Relaxed structures: Pnma GeSe(001) on I-42d CuGaSe2(110)

2 cells of GeSe(001) on 2 of CuGaSe2(110), with [010] along [1-10]; the film is strained by +4.5% and +1.2% in the plane and −4.7% along its normal. The learned potential PET-MAD placed the film on the substrate, for up to three pairs of terminations. DFT then relaxed up to 6 Å on each side of the interface, with the rest of the substrate held and the rest of the film rigid, and the same atoms of each slab alone.

The interface (24 Cu, 24 Ga, 40 Ge and 88 Se atoms), relaxed in r2SCAN+rVV10:
176
Lattice="4.6083 6.4309 0 -8.9742 6.4309 0 0 0 60.48" pbc="T T F"
Se -3.401 2.473 7.133
Se -5.584 8.904 7.133
Se -7.938 5.701 7.475
Se -1.146 5.7 7.475
Cu -1.494 3.41 8.079
Ga -5.898 6.819 8.054
Ga 0.893 6.819 8.054
Cu -3.676 9.841 8.079
Cu -6.474 9.459 9.275
Cu 0.317 9.459 9.275
Se 0.098 2.423 9.488
Se -4.485 5.522 9.483
Se 2.306 5.522 9.483
Ga -2.25 6.434 9.473
Ga 4.541 6.435 9.473
Se -2.085 8.853 9.488
Ga -1.067 3.226 11.443
Cu -5.586 6.423 11.429
Cu 1.205 6.423 11.429
Se -5.537 8.832 11.419
Se 1.254 8.832 11.419
Ga -3.25 9.657 11.443
Se -7.863 5.647 11.463
Se -1.071 5.647 11.463
Cu 0 0 13.422
Se 0.021 2.399 13.437
Ga -4.487 3.215 13.422
Ga 2.304 3.215 13.422
Se -4.448 5.639 13.407
Se 2.343 5.639 13.407
Cu -2.183 6.431 13.422
Se -2.161 8.83 13.437
Se -3.356 2.424 15.415
Cu -1.091 3.215 15.4
Se -1.07 5.615 15.384
Ga -5.579 6.431 15.4
Ga 1.213 6.431 15.4
Se -5.539 8.855 15.415
Cu -3.274 9.646 15.4
Se -3.253 12.045 15.384
Ga 0 0 17.378
Se 0.039 2.424 17.362
Cu -4.487 3.215 17.378
Cu 2.304 3.215 17.378
Se -4.466 5.615 17.393
Se 2.326 5.615 17.393
Ga -2.183 6.431 17.378
Se -2.144 8.855 17.362
Se -5.557 8.83 19.34
Se 1.234 8.83 19.34
Ga -1.091 3.215 19.356
Se -7.843 5.639 19.371
Se -1.052 5.639 19.371
Cu -5.579 6.431 19.356
Cu 1.213 6.431 19.356
Ga -3.274 9.646 19.356
Cu 0 0 21.333
Se 0.021 2.399 21.349
Ga -4.487 3.215 21.333
Ga 2.304 3.215 21.333
Se -4.448 5.639 21.318
Se 2.343 5.639 21.318
Cu -2.183 6.431 21.333
Se -2.161 8.83 21.349
Se -3.356 2.424 23.327
Cu -1.091 3.215 23.311
Se -1.07 5.615 23.296
Ga -5.579 6.431 23.311
Ga 1.213 6.431 23.311
Se -5.539 8.855 23.327
Cu -3.274 9.646 23.311
Se -3.253 12.045 23.296
Ga 0.008 0.017 25.283
Se 0.023 2.439 25.278
Cu 2.29 3.215 25.284
Se -4.449 5.608 25.307
Se 2.337 5.615 25.313
Ga -2.167 6.432 25.284
Se -2.149 8.857 25.264
Cu 0.123 9.632 25.312
Se -7.802 5.623 27.244
Se -5.6 8.737 27.221
Ga -3.359 9.626 27.231
Ga -1.077 3.218 27.307
Se -1.01 5.652 27.271
Se 1.251 8.781 27.262
Cu -5.431 6.272 27.421
Cu 1.302 6.347 27.353
Ga -4.82 3.646 28.627
Cu -2.586 6.663 28.678
Ga 2.249 3.347 29.093
Cu 4.478 6.434 29.083
Se -0.002 2.42 29.308
Se -2.237 8.944 29.258
Se 2.255 5.683 29.408
Se -4.515 5.738 29.558
Ge -3.44 12.17 31.149
Ge -5.781 8.998 31.38
Se -3.956 7.708 32.378
Se -1.642 10.864 32.415
Se -7.667 7.898 32.606
Se -5.331 11.118 32.64
Ge -0.782 2.99 32.842
Ge 1.543 6.167 32.797
Ge -5.355 6.213 34.078
Ge -3.025 9.481 34.111
Se 0.519 4.478 34.525
Se -3.303 4.79 34.499
Se 2.838 7.686 34.51
Se -1.01 7.991 34.507
Ge -6.404 9.432 35.13
Ge -4.09 12.651 35.144
Ge -1.971 6.258 36.201
Ge 0.334 9.472 36.184
Se -3.987 7.707 36.806
Se -7.772 7.985 36.799
Se -1.683 10.923 36.806
Se -5.469 11.202 36.789
Ge -0.821 3.007 37.269
Ge 1.484 6.222 37.269
Ge -5.305 6.224 38.492
Ge -3.001 9.439 38.492
Se 0.499 4.489 38.953
Se -3.284 4.761 38.99
Se 2.803 7.705 38.953
Se -0.98 7.977 38.99
Ge -6.46 9.448 39.443
Ge -4.156 12.663 39.443
Ge -1.966 6.24 40.671
Ge 0.339 9.456 40.671
Se -7.777 7.972 41.127
Se -5.473 11.188 41.127
Se -3.987 7.707 41.163
Se -1.683 10.923 41.163
Ge -0.821 3.007 41.626
Ge 1.484 6.222 41.626
Ge -5.305 6.224 42.849
Ge -3.001 9.439 42.849
Se 0.499 4.489 43.31
Se -3.284 4.761 43.347
Se 2.803 7.705 43.31
Se -0.98 7.977 43.347
Ge -6.46 9.448 43.8
Ge -4.156 12.663 43.8
Ge -1.966 6.24 45.028
Ge 0.339 9.456 45.028
Se -3.987 7.707 45.519
Se -7.777 7.972 45.484
Se -1.683 10.923 45.519
Se -5.473 11.188 45.484
Ge -0.821 3.007 45.983
Ge 1.484 6.222 45.983
Ge -5.305 6.224 47.206
Ge -3.001 9.439 47.206
Se 0.499 4.489 47.666
Se -3.284 4.761 47.703
Se 2.803 7.705 47.666
Se -0.98 7.977 47.703
Ge -6.467 9.471 48.274
Ge -4.163 12.686 48.274
Ge -1.891 6.197 49.353
Ge 0.413 9.412 49.353
Se -7.804 7.998 49.944
Se -5.5 11.213 49.944
Se -3.943 7.673 49.951
Se -1.639 10.888 49.951
Ge -0.845 3.012 50.472
Ge 1.459 6.228 50.472
Ge -5.277 6.198 51.59
Ge -2.973 9.413 51.59
Se -3.213 4.713 52.004
Se -0.908 7.929 52.004
Se 0.535 4.457 52.139
Se 2.84 7.672 52.139
Ge -1.258 5.747 53.354
Ge 1.046 8.962 53.354

The strained slab of Pnma GeSe(001) alone (40 Ge and 40 Se atoms), relaxed in r2SCAN+rVV10:
80
Lattice="4.6083 6.4309 0 -8.9742 6.4309 0 0 0 35.84" pbc="T T F"
Ge -5.763 8.979 6.834
Ge -3.459 12.194 6.835
Se -3.962 7.686 8.035
Se -1.658 10.902 8.035
Se -7.697 7.932 8.204
Se -5.394 11.148 8.206
Ge -0.802 2.989 8.553
Ge 1.502 6.206 8.554
Ge -5.345 6.244 9.722
Ge -3.041 9.459 9.722
Se 0.515 4.478 10.216
Se -3.322 4.794 10.193
Se 2.821 7.694 10.217
Se -1.019 8.008 10.194
Ge -6.392 9.427 10.786
Ge -4.087 12.642 10.787
Ge -1.986 6.269 11.882
Ge 0.318 9.484 11.881
Se -7.782 7.991 12.446
Se -5.478 11.206 12.447
Se -3.999 7.715 12.482
Se -1.695 10.931 12.482
Ge -0.833 3.015 12.946
Ge 1.471 6.23 12.946
Ge -5.318 6.231 14.168
Ge -3.014 9.447 14.168
Se 0.487 4.497 14.629
Se 2.791 7.713 14.629
Se -3.296 4.769 14.666
Se -0.992 7.985 14.666
Ge -6.473 9.456 15.12
Ge -4.169 12.671 15.12
Ge -1.978 6.248 16.347
Ge 0.326 9.464 16.347
Se -3.999 7.715 16.839
Se -7.789 7.98 16.803
Se -1.695 10.931 16.839
Se -5.485 11.196 16.803
Ge -0.833 3.015 17.302
Ge 1.471 6.23 17.302
Ge -5.318 6.231 18.525
Ge -3.014 9.447 18.525
Se 0.487 4.497 18.986
Se -3.296 4.769 19.023
Se 2.791 7.713 18.986
Se -0.992 7.985 19.023
Ge -6.473 9.456 19.476
Ge -4.169 12.671 19.476
Ge -1.978 6.248 20.704
Ge 0.326 9.464 20.704
Se -3.999 7.715 21.196
Se -7.789 7.98 21.16
Se -1.695 10.931 21.196
Se -5.485 11.196 21.16
Ge -0.833 3.015 21.659
Ge 1.471 6.23 21.659
Ge -5.318 6.231 22.882
Ge -3.014 9.447 22.882
Se 0.487 4.497 23.343
Se 2.791 7.713 23.343
Se -3.296 4.769 23.38
Se -0.992 7.985 23.38
Ge -6.48 9.479 23.95
Ge -4.176 12.694 23.95
Ge -1.904 6.205 25.029
Ge 0.401 9.42 25.029
Se -3.956 7.681 25.628
Se -7.816 8.006 25.62
Se -1.652 10.896 25.628
Se -5.512 11.221 25.62
Ge -0.857 3.02 26.148
Ge 1.447 6.236 26.148
Ge -5.29 6.206 27.266
Ge -2.986 9.421 27.266
Se -3.225 4.721 27.68
Se -0.921 7.937 27.68
Se 0.523 4.465 27.815
Se 2.827 7.68 27.815
Ge -1.271 5.755 29.03
Ge 1.034 8.97 29.03
